Relaxed structures from a DFT study of the aqueous equilibrium [Pb(H2O)6]²⁺ + C2H3O2⁻ ⇌ [Pb(C2H3O2)(H2O)3]⁺ + 3 H2O; ligand, in any protonation state: acetate

They can include metastable forms and fragments. Learned potentials proposed many of the starting structures.

A dissolved species (2 C, 9 H, 5 O and 1 Pb atoms, charge +1, singlet), relaxed in B3LYP-D4 in a continuum of water:
17
pbc="F F F"
Pb 0.414 0.163 -1.759
O -0.14 -0.093 0.602
C -0.957 0.884 0.697
C -1.644 1.13 2.016
O -1.207 1.612 -0.305
H -2.06 2.145 2.063
H -0.95 0.959 2.85
H -2.469 0.405 2.112
O -1.636 -1.458 -1.739
O 1.723 -1.942 -1.04
O 2.257 1.525 -0.489
H 2.65 -1.908 -1.327
H -1.773 -1.791 -0.836
H 2.381 1.178 0.41
H -1.483 -2.252 -2.277
H 1.764 -2.011 -0.071
H 3.13 1.454 -0.907

A dissolved species (2 C, 11 H, 6 O and 1 Pb atoms, charge +1, singlet), relaxed in B3LYP-D4 in a continuum of water:
20
pbc="F F F"
Pb -0.292 -1.735 -0.853
O 0.494 0.446 -0.238
C -0.108 1.337 0.454
C 0.591 2.667 0.613
O -1.248 1.165 0.966
H 1.682 2.539 0.641
H 0.346 3.285 -0.268
H 0.24 3.194 1.51
O -2.43 -0.14 -1.223
O 1.667 -2.386 0.702
O -1.279 -1.512 1.541
O 1.844 -1.047 -2.268
H 2.489 -1.95 0.422
H 1.677 -1.015 -3.224
H -3.249 -0.632 -1.052
H -2.166 -1.903 1.583
H 1.504 -2.057 1.601
H 1.936 -0.118 -1.996
H -1.422 -0.534 1.502
H -2.277 0.396 -0.414

A dissolved species (2 C, 7 H, 4 O and 1 Pb atoms, charge +1, singlet), relaxed in B3LYP-D4 in a continuum of water:
14
pbc="F F F"
Pb -0.021 1.508 -1.485
O -0.075 0.661 0.776
C 1.137 0.254 0.845
C 1.606 -0.418 2.109
O 1.912 0.385 -0.143
H 1.092 -0.004 2.987
H 1.35 -1.488 2.037
H 2.695 -0.33 2.22
O -2.502 1.239 -0.948
O -0.198 -0.88 -2.158
H -3.058 1.17 -1.743
H -0.256 -1.463 -1.381
H -2.677 0.425 -0.446
H -1.005 -1.058 -2.67

A dissolved species (2 C, 5 H, 3 O and 1 Pb atoms, charge +1, singlet), relaxed in B3LYP-D4 in a continuum of water:
11
pbc="F F F"
Pb -0.017 -0.711 -2.46
O -0.98 0.693 -0.707
C 0.126 0.824 -0.089
C 0.177 1.627 1.18
O 1.171 0.255 -0.538
H -0.369 2.572 1.047
H 1.211 1.82 1.489
H -0.337 1.055 1.97
O -0.565 -2.469 -0.827
H -0.271 -3.354 -1.102
H -0.145 -2.313 0.037

A dissolved species (2 C, 13 H, 7 O and 1 Pb atoms, charge +1, singlet), relaxed in B3LYP-D4 in a continuum of water:
23
pbc="F F F"
Pb 0.631 0.646 1.4
O 0.179 0.083 -0.876
C -0.661 -0.761 -1.338
C -0.648 -0.995 -2.832
O -1.462 -1.416 -0.617
H 0.051 -1.823 -3.037
H -1.643 -1.294 -3.189
H -0.294 -0.107 -3.373
O 2.647 -0.947 0.779
O 2.358 2.097 0.083
O -2.203 0.43 1.295
O -0.857 2.764 0.568
O 0.059 -2.018 1.602
H 3.408 -0.846 1.373
H 2.239 -1.793 1.034
H 2.483 1.715 -0.801
H 1.986 2.979 -0.082
H -2.588 0.053 2.101
H -2.117 -0.319 0.66
H -1.662 2.25 0.777
H -0.851 3.493 1.208
H -0.596 -1.984 0.866
H -0.458 -2.21 2.399

A dissolved species (2 C, 9 H, 5 O and 1 Pb atoms, charge +1, singlet), relaxed in B3LYP-D4 in a continuum of water:
17
pbc="F F F"
Pb -1.699 -0.737 -0.153
O 0.089 -0.64 1.774
C 0.867 -0.004 1.009
C 2.249 0.385 1.467
O 0.508 0.295 -0.181
H 2.316 0.395 2.562
H 2.533 1.363 1.054
H 2.961 -0.363 1.078
O -0.135 -2.579 -1.157
O -2.15 1.788 0.411
O -1.411 0.157 -2.544
H -1.298 2.224 0.579
H 0.778 -2.247 -1.13
H -0.657 0.768 -2.584
H -2.647 1.886 1.24
H -2.177 0.685 -2.825
H -0.126 -3.375 -0.601

A dissolved species (2 C, 11 H, 6 O and 1 Pb atoms, charge +1, singlet), relaxed in B3LYP-D4 in a continuum of water:
20
pbc="F F F"
Pb 1.303 0.672 1.162
O -0.496 -0.526 0.187
C -0.924 -0.564 -1.02
C -2.089 -1.495 -1.281
O -0.441 0.111 -1.963
H -1.802 -2.522 -1.008
H -2.401 -1.464 -2.332
H -2.934 -1.21 -0.634
O -0.532 2.504 0.97
O 1.572 1.616 -1.207
O -0.37 -0.026 3.14
O 2.423 -1.456 0.04
H 0.054 -0.616 3.785
H 2.393 1.284 -1.604
H -0.379 3.236 1.589
H 3.353 -1.309 -0.2
H -0.498 2.911 0.089
H -1.039 -0.579 2.704
H 1.976 -1.639 -0.803
H 0.832 1.069 -1.612

A dissolved species (2 C, 9 H, 5 O and 1 Pb atoms, charge +1, singlet), relaxed in B3LYP-D4 in a continuum of water:
17
pbc="F F F"
Pb 0.398 0.156 -1.764
O -0.133 -0.092 0.602
C -0.955 0.881 0.703
C -1.629 1.124 2.029
O -1.219 1.606 -0.297
H -2.059 2.133 2.077
H -0.922 0.967 2.855
H -2.442 0.387 2.14
O -1.653 -1.464 -1.731
O 1.721 -1.928 -1.027
O 2.254 1.525 -0.517
H 2.647 -1.895 -1.322
H -1.786 -1.801 -0.83
H 2.401 1.159 0.371
H -1.506 -2.255 -2.275
H 1.769 -1.967 -0.057
H 3.117 1.466 -0.958

A dissolved species with 12 outer waters (2 C, 33 H, 17 O and 1 Pb atoms, charge +1, singlet), relaxed in B3LYP-D4 in a continuum of water:
53
pbc="F F F"
Pb -0.158 0.479 -0.218
O -0.069 0.143 2.17
C -1.173 0.642 2.595
C -1.401 0.656 4.086
O -2.022 1.113 1.8
H -2.425 0.966 4.33
H -0.688 1.362 4.542
H -1.193 -0.339 4.505
O -0.835 -2.029 -0.116
O 2.175 -0.486 -0.056
O 0.987 2.641 0.615
H 2.468 -0.691 -0.978
H -0.382 -2.63 0.533
H 1.885 2.365 0.911
H -0.526 -2.262 -1.029
H 2.755 0.228 0.304
H 1.112 3.138 -0.231
O 0.297 -3.582 1.781
H 1.23 -3.259 1.842
H 0.365 -4.519 1.541
O 2.332 -0.087 3.451
H 1.412 0.012 3.105
H 2.609 -0.952 3.084
O 3.329 1.457 1.453
H 3.086 0.958 2.279
H 4.236 1.776 1.573
O -0.041 -2.119 -2.712
H 0.893 -1.822 -2.728
H -0.565 -1.333 -2.992
O 1.02 3.855 -1.832
H 1.727 3.527 -2.407
H 0.194 3.429 -2.17
O -3.952 0.014 -1.763
H -3.194 -0.087 -2.38
H -3.832 -0.694 -1.086
O -3.109 2.337 -0.59
H -3.485 1.5 -0.967
H -2.742 2.067 0.272
O 2.739 -2.38 1.846
H 3.558 -2.867 1.672
H 2.61 -1.775 1.074
O -1.336 2.668 -2.627
H -1.953 2.623 -1.847
H -1.778 3.248 -3.267
O 2.663 -1.228 -2.625
H 3.33 -1.922 -2.75
H 2.894 -0.538 -3.269
O -3.53 -1.881 0.201
H -3.925 -2.742 0.002
H -2.554 -2.013 0.097
O -1.675 0.031 -3.433
H -1.472 0.974 -3.214
H -1.889 0.028 -4.378

A dissolved species with 12 outer waters (2 C, 35 H, 18 O and 1 Pb atoms, charge +1, singlet), relaxed in B3LYP-D4 in a continuum of water:
56
pbc="F F F"
Pb 0.173 -0.902 -0.412
O 0.451 1.528 -0.393
C -0.323 2.394 0.139
C 0.108 3.838 0.067
O -1.408 2.076 0.697
H 1.117 3.942 0.494
H 0.169 4.139 -0.991
H -0.594 4.493 0.597
O -2.211 0.109 -1.166
O 2.24 -0.508 0.994
O -0.991 -0.368 1.91
O 1.934 -0.636 -2.319
H 2.94 -1.024 0.536
H 1.432 -0.723 -3.173
H -2.911 -0.552 -0.922
H -1.875 -0.796 2.031
H 2.032 -0.977 1.84
H 2.271 0.29 -2.284
H -1.2 0.562 1.667
H -2.227 0.81 -0.482
O 1.113 -1.739 3.156
H 0.325 -1.221 2.889
H 1.018 -2.59 2.664
O 0.431 -0.767 -4.557
H -0.339 -0.207 -4.279
H 0.058 -1.643 -4.739
O -3.137 3.192 2.429
H -3.615 3.931 2.025
H -2.476 2.905 1.749
O 4.03 -1.69 -0.835
H 3.326 -1.485 -1.489
H 4.561 -0.859 -0.784
O 5.154 0.832 -0.763
H 4.322 1.294 -1.023
H 5.341 1.139 0.137
O -3.537 -1.305 2.237
H -4.003 -0.47 2.516
H -3.718 -1.959 2.93
O 2.771 1.903 -1.671
H 2.757 2.675 -2.256
H 1.924 1.928 -1.153
O 1.004 -4.014 1.577
H 1.913 -4.002 1.184
H 0.405 -3.846 0.834
O -3.968 -1.795 -0.408
H -3.908 -1.685 0.573
H -4.898 -1.64 -0.628
O -4.727 1.016 2.928
H -4.175 1.815 2.725
H -5.558 1.156 2.45
O 3.584 -3.937 0.676
H 3.862 -4.695 0.141
H 3.794 -3.143 0.129
O -1.606 0.841 -3.721
H -1.855 0.612 -2.792
H -1.297 1.758 -3.681

A dissolved species with 12 outer waters (2 C, 37 H, 19 O and 1 Pb atoms, charge +1, singlet), relaxed in B3LYP-D4 in a continuum of water:
59
pbc="F F F"
Pb -0.352 -0.628 0.105
O 1.908 0.144 0.133
C 2.777 0.081 1.075
C 4.104 0.748 0.795
O 2.568 -0.498 2.17
H 4.776 0.684 1.66
H 3.933 1.802 0.529
H 4.572 0.264 -0.076
O -0.635 0.389 -2.407
O -0.536 2.045 0.159
O 0.853 -2.171 -1.764
O -0.122 0.07 2.73
O 0.94 -2.656 1.463
H -1.256 1.148 -2.331
H 0.273 0.766 -2.514
H -0.806 2.341 1.058
H -1.3 2.244 -0.428
H 0.129 -2.34 -2.41
H 1.131 -3.046 -1.399
H -0.66 -0.592 3.227
H 0.825 -0.174 2.806
H 1.59 -2.039 1.865
H 0.449 -3.078 2.213
O 2.841 -1.244 -3.447
H 2.147 -1.641 -2.865
H 2.573 -1.473 -4.349
O -3.66 1.543 1.341
H -3.447 1.799 0.43
H -2.924 1.912 1.879
O 1.17 3.647 -1.366
H 0.627 3.136 -0.721
H 1.593 2.943 -1.897
O -0.438 -3.82 3.501
H -0.96 -4.582 3.21
H -1.095 -3.098 3.664
O 1.801 -4.363 -0.435
H 1.531 -3.84 0.363
H 1.249 -5.16 -0.418
O -2.316 2.512 -1.874
H -3.276 2.539 -1.995
H -1.946 3.336 -2.287
O -0.931 4.64 -2.813
H -0.106 4.332 -2.354
H -0.729 4.591 -3.759
O -1.988 -1.616 3.785
H -2.642 -1.47 3.048
H -2.452 -1.399 4.607
O -1.15 -1.977 -3.649
H -1.096 -1.057 -3.293
H -2.033 -2.294 -3.405
O -3.639 -1.172 1.697
H -3.283 -1.583 0.895
H -3.633 -0.197 1.514
O -1.409 2.408 2.735
H -1.197 3.083 3.396
H -0.859 1.611 2.94
O 2.02 1.172 -2.376
H 2.096 0.842 -1.447
H 2.401 0.441 -2.914
